Relaxed crystal structures

Pt3Zn (Pm-3m), relaxed in PBE:
{"group": "Pm-3m", "cell": {"a": 3.928}, "sites": [["Pt", "3c", 0, 0.5, 0.5], ["Zn", "1a", 0, 0, 0]]}

TiCo2Zn (Fm-3m), relaxed in PBE:
{"group": "Fm-3m", "cell": {"a": 5.802}, "sites": [["Ti", "4a", 0, 0, 0], ["Zn", "4b", 0.5, 0.5, 0.5], ["Co", "8c", 0.25, 0.25, 0.25]]}

RhZn (Pm-3m), relaxed in PBE:
{"group": "Pm-3m", "cell": {"a": 3.019}, "sites": [["Rh", "1a", 0, 0, 0], ["Zn", "1b", 0.5, 0.5, 0.5]]}

TaIr6Zn (Fm-3m), relaxed in PBE:
{"group": "Fm-3m", "cell": {"a": 7.796}, "sites": [["Ta", "4a", 0, 0, 0], ["Zn", "4b", 0.5, 0.5, 0.5], ["Ir", "24d", 0, 0.25, 0.25]]}

Ir3Zn (Pm-3m), relaxed in PBE:
{"group": "Pm-3m", "cell": {"a": 3.865}, "sites": [["Ir", "3c", 0, 0.5, 0.5], ["Zn", "1a", 0, 0, 0]]}

Mg2Ir5ZnB2 (P4/mbm), relaxed in PBE:
{"group": "P4/mbm", "cell": {"a": 9.464, "c": 2.939}, "sites": [["Mg", "4g", 0.3231, 0.8231, 0], ["Zn", "2a", 0, 0, 0], ["Ir", "8j", 0.2162, 0.0704, 0.5], ["Ir", "2c", 0, 0.5, 0.5], ["B", "4g", 0.1269, 0.6269, 0]]}

V5ZnB4 (P4/m), relaxed in PBE:
{"group": "P4/m", "cell": {"a": 5.684, "c": 3.077}, "sites": [["Zn", "1a", 0, 0, 0], ["V", "1c", 0.5, 0.5, 0], ["V", "4k", 0.1794, 0.6731, 0.5], ["B", "4j", 0.3967, 0.8861, 0]]}

TaOs2Zn (Fm-3m), relaxed in PBE:
{"group": "Fm-3m", "cell": {"a": 6.232}, "sites": [["Ta", "4a", 0, 0, 0], ["Zn", "4b", 0.5, 0.5, 0.5], ["Os", "8c", 0.25, 0.25, 0.25]]}

TaOsIrZn (F-43m), relaxed in PBE:
{"group": "F-43m", "cell": {"a": 6.231}, "sites": [["Ta", "4a", 0, 0, 0], ["Zn", "4b", 0.5, 0.5, 0.5], ["Os", "4c", 0.25, 0.25, 0.25], ["Ir", "4d", 0.75, 0.75, 0.75]]}

Re4Ir5Zn (P-6m2), relaxed in PBE:
{"group": "P-6m2", "cell": {"a": 2.77, "c": 21.899}, "sites": [["Zn", "1a", 0, 0, 0], ["Ir", "2h", "1/3", "2/3", 0.1007], ["Re", "2g", 0, 0, 0.1991], ["Ir", "2h", "1/3", "2/3", 0.2988], ["Re", "2g", 0, 0, 0.3997], ["Ir", "1d", "1/3", "2/3", 0.5]]}

W7Ir11Zn2 (Pmm2), relaxed in PBE:
{"group": "Pmm2", "cell": {"a": 2.784, "b": 22.115, "c": 4.844}, "sites": [["Zn", "1a", 0, 0, 0], ["Zn", "1c", 0.5, 0, 0.5053], ["Ir", "2h", 0.5, 0.0981, 0.1675], ["Ir", "2g", 0, 0.0977, 0.6666], ["W", "2g", 0, 0.1958, -0.0055], ["Ir", "2h", 0.5, 0.1976, 0.5018], ["Ir", "2h", 0.5, 0.2958, 0.1513], ["W", "2g", 0, 0.2977, 0.6564], ["W", "2g", 0, 0.3985, 0.0017], ["Ir", "2h", 0.5, 0.3985, 0.5048], ["Ir", "1d", 0.5, 0.5, 0.1506], ["W", "1b", 0, 0.5, 0.6557]]}
